Relaxed point defects in HgInPSe (R3m)

Each is one defect in a periodic cell, named by the atoms that it adds and removes. Nearby atoms may have rearranged, and its site needn't be the most stable one. Unless it was free, the lattice is the bulk crystal's, which may come from another functional.

Hg in place of one P atom (Hg13In12P11Se12, charge -3), loosely relaxed in r2SCAN+rVV10:
48
Lattice="-8.4261 2.4324 -7.0212 -2.1065 -8.5134 -7.0212 -10.5326 1.2162 7.0212" pbc="T T T"
Hg -10.699 -6.172 -12.928
In -10.434 -3.775 -11.298
Hg -10.459 -6.038 -9.652
Se -6.393 -3.695 -8.259
Se -14.712 -3.634 -8.21
Se -10.531 -3.442 -8.233
Se -3.999 -7.413 -8.148
Se -8.413 0.241 -8.145
Hg -8.588 -4.959 -7.062
Hg -4.371 -4.993 -7.075
Hg -12.56 -4.887 -7.067
Hg -16.91 -4.813 -7.118
Hg -6.497 -1.295 -7.079
Hg -14.723 -1.206 -7.022
Hg -10.397 -1.125 -6.934
P -12.601 -4.916 -4.571
P -16.714 -4.843 -4.627
P -8.384 -4.833 -4.571
P -4.186 -4.85 -4.593
P -6.298 -1.194 -4.595
P -10.575 -1.258 -4.466
P -14.717 -1.199 -4.543
P -12.704 2.428 -4.467
In -6.384 1.368 -4.276
In -10.476 1.258 -3.982
In -16.846 -2.424 -3.871
In -6.267 -6.065 -3.821
In -12.656 -2.5 -3.773
In -4.281 -2.466 -3.759
In -8.394 -2.383 -3.82
In -14.816 1.236 -3.777
In -14.712 -6.098 -3.73
In -10.461 -6.036 -3.719
Se -12.694 -2.477 -1.151
Se -8.398 -2.415 -1.188
Se -6.141 1.114 -1.208
Se -14.804 1.186 -1.152
Se -10.69 -6.178 -1.132
Se -4.181 -2.417 -1.135
Se -10.695 1.123 -1.112
Hg -10.516 -3.738 -0.093
Hg -8.407 0.072 -0.047
Hg -12.747 -0.071 0.095
Hg -4.068 0.061 0.086
P -10.447 -3.528 2.397
P -8.454 0.066 2.45
P -12.692 -0.027 2.553
In -10.533 -1.168 3.295

Hg in place of one P atom (Hg13In12P11Se12, charge +2, atomic moments summing to 0.5 μB), relaxed in r2SCAN+rVV10:
48
Lattice="-8.4261 2.4324 -7.0212 -2.1065 -8.5134 -7.0212 -10.5326 1.2162 7.0212" pbc="T T T"
Hg -10.503 -6.066 -11.761
In -10.595 -3.406 -10.771
Se -10.533 -3.704 -8.195
Se -6.32 -3.653 -8.188
Se -14.76 -3.643 -8.175
Se -8.393 -0.165 -8.155
Se -4.328 -7.196 -8.147
Hg -16.839 -4.929 -7.001
Hg -8.413 -4.86 -7.005
Hg -12.695 -4.827 -6.983
Hg -14.794 -1.251 -6.991
Hg -10.638 -1.291 -7.027
P -8.421 -4.857 -4.551
P -10.489 -1.252 -4.567
P -18.926 -1.227 -4.552
P -12.665 2.502 -4.568
P -16.835 -4.825 -4.549
P -12.621 -4.844 -4.524
P -4.262 -4.769 -4.549
P -6.27 -1.303 -4.547
P -14.717 -1.195 -4.537
In -10.513 -6.072 -3.807
In -14.739 -6.039 -3.774
In -6.315 -6.022 -3.757
In -8.385 -2.451 -3.755
In -16.817 -2.406 -3.767
In -12.634 -2.429 -3.773
In -6.134 1.047 -3.757
In -14.752 1.225 -3.772
In -4.145 -2.386 -3.75
In -10.853 1.047 -3.658
Se -10.475 -6.055 -1.152
Se -8.427 -2.456 -1.153
Se -12.611 -2.372 -1.161
Se -14.68 1.207 -1.16
Se -6.364 1.243 -1.178
Se -4.227 -2.442 -1.144
Se -10.458 1.256 -1.144
Hg -10.58 -3.618 0.016
Hg -14.719 -3.527 0.022
Hg -8.411 -0.074 0.032
Hg -4.329 -0.059 -0.008
Hg -16.728 -0.047 0.025
Hg -12.599 0.021 0.059
P -12.582 0.038 2.519
P -8.41 0.006 2.491
In -10.503 -1.235 3.24
Hg -10.602 1.164 6.2

Hg in place of one P atom (Hg13In12P11Se12, charge -2, atomic moments summing to 0.6 μB), loosely relaxed in r2SCAN+rVV10:
48
Lattice="-8.4261 2.4324 -7.0212 -2.1065 -8.5134 -7.0212 -10.5326 1.2162 7.0212" pbc="T T T"
Hg -10.339 -5.966 -13.059
In -10.549 -3.672 -11.205
Hg -10.552 -6.093 -9.869
Se -6.374 -3.683 -8.255
Se -10.516 -3.452 -8.255
Se -14.688 -3.643 -8.222
Se -3.957 -7.436 -8.134
Se -8.409 0.29 -8.132
Hg -4.347 -5.009 -7.116
Hg -8.564 -4.945 -7.105
Hg -16.855 -4.816 -7.096
Hg -12.523 -4.841 -7.06
Hg -6.5 -1.267 -7.117
Hg -14.776 -1.237 -7.017
Hg -10.4 -1.098 -6.988
P -16.76 -4.861 -4.608
P -12.615 -4.893 -4.568
P -8.407 -4.847 -4.611
P -4.255 -4.806 -4.631
P -6.294 -1.274 -4.631
P -18.918 -1.129 -4.605
P -14.742 -1.21 -4.544
P -10.556 -1.244 -4.512
P -12.685 2.435 -4.512
In -6.344 1.22 -4.18
In -16.873 -2.437 -3.851
In -6.299 -6.057 -3.823
In -10.478 -6.042 -3.755
In -12.659 -2.478 -3.791
In -8.401 -2.416 -3.821
In -14.803 1.229 -3.79
In -14.723 -6.09 -3.722
In -4.261 -2.455 -3.728
In -10.695 1.132 -3.641
Se -10.583 -6.115 -1.165
Se -12.676 -2.481 -1.166
Se -8.394 -2.389 -1.198
Se -6.136 1.132 -1.231
Se -14.799 1.204 -1.165
Se -4.214 -2.441 -1.118
Se -10.718 1.105 -0.941
Hg -10.49 -3.688 -0.073
Hg -4.047 0.036 0.034
Hg -8.338 0.083 -0.038
Hg -12.876 -0.146 0.13
P -8.444 0.047 2.455
P -12.688 -0.023 2.571
In -10.534 -1.182 3.301

Hg in place of one In atom (Hg13In11P12Se12, charge -1), relaxed in r2SCAN+rVV10:
48
Lattice="-8.4261 2.4324 -7.0212 -2.1065 -8.5134 -7.0212 -10.5326 1.2162 7.0212" pbc="T T T"
P -10.521 -6.079 -11.543
In -10.507 -3.65 -10.769
Se -4.205 -7.325 -8.164
Se -14.806 -3.661 -8.207
Se -10.553 -3.684 -8.158
Se -6.276 -3.629 -8.192
Se -8.443 0.009 -8.166
Hg -12.771 -4.862 -6.986
Hg -8.398 -4.861 -7.024
Hg -4.206 -4.896 -7.02
Hg -20.988 -4.834 -6.992
Hg -17.004 -4.837 -6.979
Hg -14.801 -1.256 -7.019
Hg -10.568 -1.255 -7.016
Hg -6.336 -1.202 -7.02
P -8.368 -4.837 -4.569
P -16.838 -4.851 -4.516
P -4.167 -4.85 -4.544
P -12.64 -4.845 -4.537
P -18.943 -1.211 -4.517
P -14.711 -1.198 -4.548
P -10.508 -1.211 -4.543
P -6.283 -1.186 -4.545
P -12.621 2.446 -4.54
Hg -10.499 -6.065 -4.056
In -14.717 -6.055 -3.769
In -6.291 -6.052 -3.808
In -16.818 -2.41 -3.788
In -12.618 -2.437 -3.784
In -8.384 -2.43 -3.812
In -4.18 -2.414 -3.788
In -14.739 1.233 -3.782
In -10.525 1.217 -3.773
In -6.302 1.237 -3.748
Se -10.545 -6.093 -1.234
Se -8.461 -2.491 -1.189
Se -12.609 -2.433 -1.153
Se -4.225 -2.445 -1.165
Se -14.727 1.238 -1.152
Se -10.516 1.219 -1.153
Se -6.352 1.202 -1.137
Hg -10.582 -3.799 0.041
Hg -8.485 -0.129 0.032
Hg -12.653 -0.013 0.012
Hg -4.255 -0.02 0.009
P -12.607 0.02 2.487
P -8.407 -0.014 2.481
In -10.498 -1.204 3.247

In in place of one Se atom (Hg12In13P12Se11, charge +1), loosely relaxed in r2SCAN+rVV10:
48
Lattice="-8.4261 2.4324 -7.0212 -2.1065 -8.5134 -7.0212 -10.5326 1.2162 7.0212" pbc="T T T"
P -10.478 -6.06 -11.488
In -10.437 -3.543 -10.927
Se -6.425 -3.693 -8.274
Se -10.5 -3.562 -8.268
Se -8.475 -0.087 -8.272
Se -4.246 -7.216 -8.195
Se -14.735 -3.552 -8.192
Hg -12.584 -4.814 -7.059
Hg -8.552 -4.866 -6.952
Hg -6.435 -1.401 -6.97
Hg -16.45 -5.03 -6.892
Hg -10.693 -1.265 -6.92
P -4.198 -4.838 -4.587
P -12.635 -4.742 -4.577
P -14.779 -1.141 -4.579
P -16.792 -4.858 -4.478
P -8.413 -4.766 -4.485
P -10.514 -1.175 -4.482
P -6.268 -1.198 -4.525
P -12.59 2.474 -4.526
In -16.919 -2.352 -3.902
In -14.643 -6.081 -3.794
In -6.308 -6.034 -3.81
In -4.146 -2.423 -3.799
In -12.696 -2.319 -3.754
In -6.257 1.211 -3.762
In -14.707 1.269 -3.788
In -8.373 -2.336 -3.669
In -10.509 1.249 -3.717
In -10.558 -5.7 -3.477
In -16.816 3 -1.323
Se -12.566 -2.494 -1.164
Se -4.243 -2.431 -1.173
Se -8.616 -2.353 -1.071
Se -14.659 1.025 -1.137
Se -6.305 1.238 -1.126
Se -10.488 1.262 -1.099
Hg -10.638 -4.539 -0.786
Hg -14.785 -3.474 -0.038
Hg -6.496 -3.499 -0.025
Hg -12.498 -0.172 0.045
Hg -4.258 -0.05 0.032
Hg -8.406 0.054 0.137
Hg -0.415 -0.045 0.165
P -10.512 -3.728 1.988
P -12.564 0.002 2.497
P -8.401 0.205 2.681
In -10.461 -1.348 3.043

In in place of one Se atom (Hg12In13P12Se11, charge +3), relaxed in r2SCAN+rVV10:
48
Lattice="-8.4261 2.4324 -7.0212 -2.1065 -8.5134 -7.0212 -10.5326 1.2162 7.0212" pbc="T T T"
P -10.499 -6.072 -11.473
In -10.541 -3.622 -10.795
Se -4.261 -7.233 -8.223
Se -6.337 -3.702 -8.22
Se -14.702 -3.574 -8.234
Se -10.513 -3.601 -8.179
Se -8.356 0.07 -8.189
Hg -8.469 -4.891 -7.047
Hg -4.288 -4.852 -6.96
Hg -12.632 -4.841 -7.048
Hg -6.358 -1.4 -6.962
Hg -10.647 -1.256 -6.959
Hg -14.666 -1.173 -6.971
Hg -16.434 -4.896 -6.869
P -8.395 -4.861 -4.571
P -12.648 -4.827 -4.56
P -12.603 2.421 -4.562
P -16.861 -4.866 -4.484
P -4.212 -4.867 -4.525
P -18.945 -1.235 -4.51
P -14.702 -1.225 -4.532
P -10.481 -1.175 -4.523
P -6.314 -1.247 -4.524
In -10.526 -6.073 -4.154
In -14.717 -6.09 -3.814
In -6.313 -6.112 -3.843
In -16.807 -2.413 -3.813
In -12.57 -2.397 -3.808
In -8.424 -2.443 -3.789
In -4.206 -2.445 -3.799
In -14.691 1.205 -3.835
In -6.306 1.159 -3.777
In -10.522 1.236 -3.732
In -16.851 3.272 -1.527
Se -8.421 -2.594 -1.17
Se -12.715 -2.433 -1.198
Se -4.171 -2.413 -1.184
Se -14.81 1.235 -1.184
Se -6.329 1.198 -1.16
Se -10.519 1.235 -1.122
Hg -8.433 -0.128 -0.137
Hg -12.576 -0.042 0.017
Hg -4.268 -0.029 0.006
Hg -10.638 -3.278 0.118
Hg -0.455 -0.012 0.204
P -8.415 -0.051 2.405
P -12.653 0.008 2.468
In -10.562 -1.219 3.209

In in place of one Se atom (Hg12In13P12Se11, charge -1), loosely relaxed in r2SCAN+rVV10:
48
Lattice="-8.4261 2.4324 -7.0212 -2.1065 -8.5134 -7.0212 -10.5326 1.2162 7.0212" pbc="T T T"
P -10.466 -6.039 -11.254
In -10.517 -3.564 -10.621
Se -15.122 -3.704 -8.28
Se -6.293 -3.612 -8.245
Se -3.919 -7.386 -8.061
Se -8.331 0.347 -8.07
Se -10.681 -3.502 -8.036
Hg -8.505 -4.905 -7.399
Hg -13.01 -4.777 -7.112
Hg -4.282 -4.922 -7.045
Hg -6.399 -1.211 -7.032
Hg -10.414 -1 -7.016
Hg -17.367 -5.219 -6.8
Hg -20.479 -4.447 -6.624
P -8.31 -4.796 -4.897
P -12.642 -4.832 -4.661
P -4.181 -4.856 -4.55
P -14.723 -1.201 -4.638
P -10.498 -1.174 -4.54
P -6.3 -1.192 -4.537
P -12.586 2.442 -4.538
P -16.783 -4.92 -4.385
P -18.966 -1.144 -4.443
In -10.415 -6.002 -4.203
In -6.337 -6.038 -3.868
In -8.402 -2.471 -3.858
In -16.83 -2.417 -3.85
In -12.62 -2.416 -3.832
In -4.192 -2.421 -3.799
In -14.719 1.226 -3.823
In -14.644 -6.074 -3.662
In -10.518 1.225 -3.706
In -6.251 1.188 -3.589
In -10.197 -6.001 -1.498
Se -8.675 -2.766 -1.25
Se -4.236 -2.456 -1.172
Se -12.739 -2.328 -1.207
Se -14.685 1.065 -1.196
Se -10.471 1.244 -1.098
Se -6.302 1.018 -1.003
Hg -6.418 -3.715 -0.092
Hg -8.55 -0.4 -0.078
Hg -4.016 -0.025 0.004
Hg -11.112 -3.986 0.145
Hg -12.57 0.022 0.083
P -8.397 -0.015 2.365
P -12.59 0.02 2.545
In -10.466 -1.157 3.351

In in place of one Se atom (Hg12In13P12Se11, charge -3), loosely relaxed in r2SCAN+rVV10:
48
Lattice="-8.4261 2.4324 -7.0212 -2.1065 -8.5134 -7.0212 -10.5326 1.2162 7.0212" pbc="T T T"
P -10.566 -6.103 -11.389
In -10.488 -3.65 -10.693
Se -14.84 -3.598 -8.281
Se -4.214 -7.444 -8.128
Se -10.549 -3.795 -8.095
Se -8.576 0.004 -8.146
Hg -8.123 -4.69 -7.254
Hg -12.905 -4.948 -7.162
Hg -10.592 -1.357 -7.029
Hg -14.756 -1.235 -6.987
Hg -20.799 -4.776 -6.845
Hg -17.175 -4.396 -6.698
P -8.328 -4.803 -4.78
P -12.673 -4.871 -4.705
P -12.657 2.446 -4.551
P -4.137 -4.859 -4.54
P -14.685 -1.18 -4.495
P -10.535 -1.232 -4.545
P -6.28 -1.143 -4.537
P -16.791 -4.829 -4.268
P -18.906 -1.179 -4.336
In -10.459 -6.037 -4.123
In -6.296 -6.034 -3.857
In -8.377 -2.429 -3.857
In -4.167 -2.401 -3.802
In -14.686 -6.144 -3.75
In -12.608 -2.505 -3.726
In -10.579 1.197 -3.739
In -14.8 1.285 -3.744
In -16.78 -2.369 -3.61
In -6.305 1.254 -3.642
In -10.624 -6.214 -1.475
Se -8.408 -2.534 -1.261
Se -4.216 -2.44 -1.171
Se -12.335 -2.688 -1.116
Se -10.75 1.096 -1.14
Se -14.833 1.635 -1.132
Se -16.484 -2.215 -1.035
Se -6.431 1.263 -1.047
Hg -13.115 -0.253 -0.286
Hg -8.639 -0.184 -0.152
Hg -14.511 -3.834 -0.001
Hg -4.308 0.014 -0.018
Hg -16.887 0.307 0.001
Hg -10.301 -4.178 0.239
P -12.651 0 2.317
P -8.458 -0.024 2.303
In -10.565 -1.141 3.255

In in place of one Se atom (Hg12In13P12Se11, charge +2, atomic moments summing to 0.6 μB), loosely relaxed in r2SCAN+rVV10:
48
Lattice="-8.4261 2.4324 -7.0212 -2.1065 -8.5134 -7.0212 -10.5326 1.2162 7.0212" pbc="T T T"
P -10.522 -6.048 -11.44
In -10.488 -3.572 -10.771
Se -4.343 -7.112 -8.222
Se -6.294 -3.639 -8.177
Se -14.605 -3.48 -8.238
Se -10.424 -3.53 -8.151
Hg -8.392 -4.946 -7.058
Hg -12.531 -4.769 -7.029
Hg -6.515 -1.288 -6.978
Hg -10.634 -1.178 -6.907
Hg -2.588 -8.275 -6.786
Hg -16.318 -4.699 -6.809
P -18.953 -1.287 -4.733
P -8.394 -4.851 -4.572
P -4.196 -4.866 -4.552
P -16.844 -4.852 -4.451
P -12.636 -4.817 -4.536
P -14.72 -1.22 -4.486
P -10.491 -1.191 -4.466
P -6.335 -1.243 -4.519
P -12.623 2.421 -4.545
In -10.517 -6.095 -4.177
In -6.305 -6.101 -3.852
In -14.7 -6.122 -3.81
In -4.216 -2.452 -3.791
In -16.88 -2.376 -3.771
In -14.721 1.212 -3.781
In -6.312 1.174 -3.795
In -12.61 -2.393 -3.683
In -8.412 -2.446 -3.685
In -10.534 1.234 -3.722
Se -4.165 -2.362 -1.165
Se -6.427 1.155 -1.17
Se -18.896 1.477 -1.241
Se -8.584 -2.758 -1.097
Se -12.363 -2.529 -1.098
Se -10.575 1.297 -1.11
Se -14.861 1.373 -1.131
Hg -10.706 -4.774 -0.193
Hg -8.613 -0.275 -0.204
Hg -14.592 -3.4 0.012
Hg -12.64 -0.085 -0.027
Hg -4.316 0.055 0.019
Hg -6.291 -3.445 0.077
P -8.408 -0.067 2.327
P -12.659 -0.014 2.448
In -10.539 -1.286 3.072
In -8.397 0.953 5.496

In in place of one Se atom (Hg12In13P12Se11, charge -2, atomic moments summing to 0.6 μB), loosely relaxed in r2SCAN+rVV10:
48
Lattice="-8.4261 2.4324 -7.0212 -2.1065 -8.5134 -7.0212 -10.5326 1.2162 7.0212" pbc="T T T"
P -10.509 -6.068 -11.298
In -10.502 -3.6 -10.661
Se -15.011 -3.678 -8.301
Se -6.158 -3.552 -8.159
Se -4.07 -7.377 -8.099
Se -10.623 -3.626 -8.071
Se -8.425 0.145 -8.109
Hg -8.346 -4.816 -7.303
Hg -12.967 -4.816 -7.153
Hg -10.509 -1.155 -7.027
Hg -17.307 -4.852 -6.764
Hg -20.743 -4.695 -6.73
P -8.343 -4.817 -4.816
P -12.644 -4.837 -4.707
P -14.707 -1.199 -4.6
P -4.156 -4.847 -4.544
P -10.505 -1.191 -4.547
P -6.274 -1.172 -4.545
P -12.603 2.443 -4.55
P -18.931 -1.153 -4.355
P -16.779 -4.877 -4.33
In -10.46 -6.045 -4.128
In -6.314 -6.035 -3.877
In -8.379 -2.449 -3.88
In -12.611 -2.445 -3.806
In -4.178 -2.411 -3.773
In -14.741 1.238 -3.814
In -14.642 -6.075 -3.708
In -16.796 -2.398 -3.745
In -10.544 1.211 -3.702
In -6.265 1.217 -3.625
In -10.511 -6.092 -1.455
Se -8.57 -2.648 -1.283
Se -4.257 -2.461 -1.155
Se -12.558 -2.443 -1.185
Se -14.712 1.301 -1.192
Se -10.577 1.192 -1.102
Se -6.345 1.126 -1.037
Hg -6.445 -3.729 -0.055
Hg -8.556 -0.311 -0.136
Hg -14.642 -3.698 -0.013
Hg -12.77 -0.069 0.002
Hg -4.142 -0.017 -0.009
Hg -16.83 0.121 -0.014
Hg -10.748 -4.055 0.226
P -8.404 -0.026 2.309
P -12.605 0.021 2.49
In -10.477 -1.138 3.301

In in place of one P atom (Hg12In13P11Se12, charge -2), loosely relaxed in r2SCAN+rVV10:
48
Lattice="-8.4261 2.4324 -7.0212 -2.1065 -8.5134 -7.0212 -10.5326 1.2162 7.0212" pbc="T T T"
In -10.556 -6.095 -11.55
In -10.395 -3.55 -10.786
Se -4.311 -7.279 -8.299
Se -8.456 -0.096 -8.296
Se -14.753 -3.636 -8.195
Se -6.294 -3.636 -8.222
Se -10.523 -3.538 -8.129
Hg -16.951 -4.855 -7.063
Hg -12.638 -4.86 -7.087
Hg -8.459 -4.883 -7.1
Hg -4.28 -4.949 -6.981
Hg -14.743 -1.216 -7.015
Hg -6.415 -1.232 -6.986
Hg -10.536 -1.165 -6.889
P -12.573 -4.901 -4.604
P -16.72 -4.828 -4.613
P -8.292 -4.787 -4.619
P -18.859 -1.109 -4.612
P -4.147 -4.858 -4.523
P -14.713 -1.197 -4.546
P -6.278 -1.164 -4.526
P -10.587 -1.266 -4.439
P -12.712 2.41 -4.442
In -14.684 -6.087 -3.862
In -10.386 -5.992 -3.894
In -6.247 -6.08 -3.798
In -12.668 -2.511 -3.782
In -4.272 -2.467 -3.773
In -16.82 -2.411 -3.829
In -8.388 -2.369 -3.798
In -14.83 1.232 -3.785
In -6.168 1.28 -3.759
In -10.626 1.165 -3.654
Se -10.524 -6.078 -1.309
Se -12.678 -2.484 -1.163
Se -8.417 -2.446 -1.174
Se -14.803 1.206 -1.165
Se -4.193 -2.425 -1.14
Se -6.22 1.167 -1.104
Se -10.647 1.151 -1.018
Hg -8.424 -0.005 -0.063
Hg -10.571 -3.745 -0.041
Hg -12.782 -0.088 0.053
Hg -4.17 -0.036 0.129
P -8.426 0.081 2.42
P -12.688 -0.023 2.507
In -10.512 -1.148 3.162
Hg -10.613 1.171 6.911

In in place of one P atom (Hg12In13P11Se12, charge -1, atomic moments summing to 0.6 μB), loosely relaxed in r2SCAN+rVV10:
48
Lattice="-8.4261 2.4324 -7.0212 -2.1065 -8.5134 -7.0212 -10.5326 1.2162 7.0212" pbc="T T T"
In -10.534 -6.085 -11.714
In -10.415 -3.563 -10.802
Se -4.375 -7.202 -8.268
Se -8.422 -0.212 -8.278
Se -6.321 -3.653 -8.193
Se -14.752 -3.634 -8.161
Se -10.521 -3.617 -8.158
Hg -12.642 -4.885 -7.055
Hg -16.933 -4.858 -7.029
Hg -8.475 -4.896 -7.006
Hg -14.713 -1.203 -7.014
Hg -4.256 -4.842 -6.945
Hg -10.577 -1.257 -6.917
Hg -6.314 -1.274 -6.944
P -12.566 -4.896 -4.579
P -16.714 -4.818 -4.577
P -18.861 -1.119 -4.579
P -8.329 -4.8 -4.535
P -4.148 -4.827 -4.494
P -10.57 -1.303 -4.465
P -14.703 -1.188 -4.541
P -6.258 -1.173 -4.493
P -12.741 2.459 -4.467
In -14.671 -6.081 -3.855
In -10.423 -6.013 -3.789
In -6.245 -6.046 -3.761
In -12.671 -2.503 -3.765
In -16.808 -2.398 -3.806
In -8.368 -2.37 -3.76
In -4.213 -2.429 -3.777
In -10.673 1.147 -3.849
In -14.823 1.229 -3.766
In -6.176 1.283 -3.783
Se -10.615 -6.135 -1.184
Se -12.647 -2.455 -1.15
Se -14.767 1.217 -1.15
Se -10.537 1.209 -1.187
Se -8.416 -2.451 -1.14
Se -4.159 -2.402 -1.14
Se -6.284 1.21 -1.139
Hg -0.303 -0.196 -0.35
Hg -10.565 -3.735 -0.009
Hg -12.639 -0.005 -0.026
Hg -8.438 -0.002 -0.033
Hg -4.264 -0.021 0.102
P -8.419 0.085 2.443
P -12.641 0.005 2.454
In -10.502 -1.148 3.159

In in place of one Hg atom (Hg11In13P12Se12, charge +1), relaxed in r2SCAN+rVV10:
48
Lattice="-8.4261 2.4324 -7.0212 -2.1065 -8.5134 -7.0212 -10.5326 1.2162 7.0212" pbc="T T T"
P -10.512 -6.068 -11.687
In -10.517 -3.64 -10.83
Se -10.538 -3.662 -8.207
Se -6.349 -3.661 -8.177
Se -14.755 -3.649 -8.177
Se -4.214 -7.306 -8.144
Se -8.43 0.002 -8.148
Hg -16.804 -4.93 -6.965
Hg -12.669 -4.887 -7.014
Hg -8.487 -4.891 -6.986
Hg -4.255 -4.818 -6.988
Hg -10.641 -1.273 -6.998
Hg -6.288 -1.268 -6.987
Hg -14.799 -1.236 -7.002
P -8.422 -4.86 -4.523
P -4.202 -4.851 -4.529
P -16.826 -4.847 -4.506
P -12.622 -4.846 -4.543
P -18.935 -1.198 -4.511
P -14.717 -1.197 -4.54
P -10.507 -1.208 -4.543
P -6.303 -1.209 -4.528
P -12.623 2.453 -4.543
In -14.712 -6.072 -3.784
In -10.532 -6.079 -3.793
In -6.311 -6.067 -3.778
In -16.815 -2.406 -3.779
In -12.614 -2.415 -3.785
In -8.408 -2.428 -3.778
In -4.186 -2.415 -3.788
In -14.723 1.231 -3.783
In -10.513 1.23 -3.82
In -6.306 1.229 -3.807
Se -12.656 -2.428 -1.164
Se -8.448 -2.449 -1.157
Se -4.232 -2.439 -1.169
Se -14.747 1.21 -1.162
Se -10.517 1.228 -1.196
Se -6.346 1.227 -1.185
Se -10.522 -6.084 -1.123
Hg -4.335 -0.057 0.023
Hg -12.638 0 -0.004
Hg -8.469 -0.03 0.003
Hg -10.594 -3.602 0.05
P -12.616 0.018 2.47
P -8.405 0.009 2.475
In -10.513 -1.186 3.233
In -10.532 1.214 6.827

P in place of one Se atom (Hg23In23P24Se22, charge -1), relaxed in r2SCAN+rVV10:
92
Lattice="0 2.4324 14.0424 12.6391 -2.4324 7.0212 10.5326 10.9458 0" pbc="T T T"
P 4.174 -0.015 2.459
P 6.289 3.635 2.468
P 8.388 7.282 2.465
P 10.513 10.952 2.457
In 4.181 2.414 3.219
In 8.401 2.43 3.226
In 6.282 6.066 3.219
In 10.507 6.08 3.232
In 12.599 9.707 3.243
Se 4.238 2.448 5.84
Se 8.442 2.448 5.845
Se 6.338 6.095 5.844
Se 14.76 6.099 5.843
Se 10.587 -1.206 5.865
Se 12.652 2.455 5.851
Se 10.548 6.082 5.854
Se 8.446 9.745 5.855
Se 12.661 9.745 5.864
Se 16.88 9.729 5.852
Hg 2.148 1.245 7.033
Hg 6.354 1.216 7.012
Hg 10.562 1.211 7.011
Hg 14.769 1.222 7.019
Hg 4.255 4.879 7.024
Hg 8.447 4.877 7.031
Hg 12.682 4.887 7.032
Hg 16.889 4.892 7.021
Hg 10.565 8.517 7.036
Hg 14.782 8.53 7.038
Hg 19.033 8.505 6.996
P 2.083 1.213 9.501
P 6.3 1.204 9.486
P 10.508 1.216 9.485
P 14.724 1.219 9.491
P 4.193 4.855 9.497
P 8.399 4.86 9.502
P 12.616 4.859 9.503
P 16.822 4.862 9.492
P 10.51 8.515 9.504
P 14.723 8.509 9.507
P 18.944 8.501 9.478
In 8.405 -0.017 10.241
In 12.615 -0.001 10.24
In 2.084 3.644 10.276
In 6.296 3.632 10.262
In 10.505 3.639 10.262
In 14.72 3.644 10.264
In 8.406 7.288 10.283
In 12.611 7.288 10.281
In 16.836 7.293 10.256
In 21.049 7.284 10.253
In 10.507 10.945 10.315
In 14.724 10.944 10.275
P 10.527 10.962 12.828
Se 8.437 0.014 12.862
Se 12.658 0.012 12.865
Se 2.091 3.663 12.895
Se 6.326 3.655 12.878
Se 10.553 3.66 12.879
Se 14.766 3.656 12.881
Se 8.437 7.338 12.898
Se 12.683 7.345 12.895
Se 16.882 7.3 12.875
Se 14.739 10.916 12.891
Hg 4.216 2.414 14.018
Hg 8.452 2.447 14.044
Hg 6.369 6.101 14.038
Hg 10.584 6.126 14.019
Hg 14.768 6.105 14.046
Hg 16.871 9.747 14.044
Hg 21.087 9.757 14.047
Hg 12.399 9.906 14.022
Hg 10.587 13.106 14.031
Hg 12.67 2.435 14.056
Hg 19 6.095 14.061
Hg 8.69 9.875 14.055
P 8.393 2.427 16.516
P 12.614 2.424 16.525
P 10.508 6.081 16.501
P 14.727 6.064 16.518
P 18.941 6.076 16.529
P 12.625 9.713 16.493
P 16.835 9.722 16.516
P 21.046 9.728 16.515
In 6.278 1.212 17.275
In 10.495 1.213 17.296
In 12.606 4.861 17.275
In 16.831 4.852 17.286
In 14.723 8.5 17.26
In 18.938 8.513 17.296
Se 16.866 4.879 19.901
Se 18.994 8.491 19.912
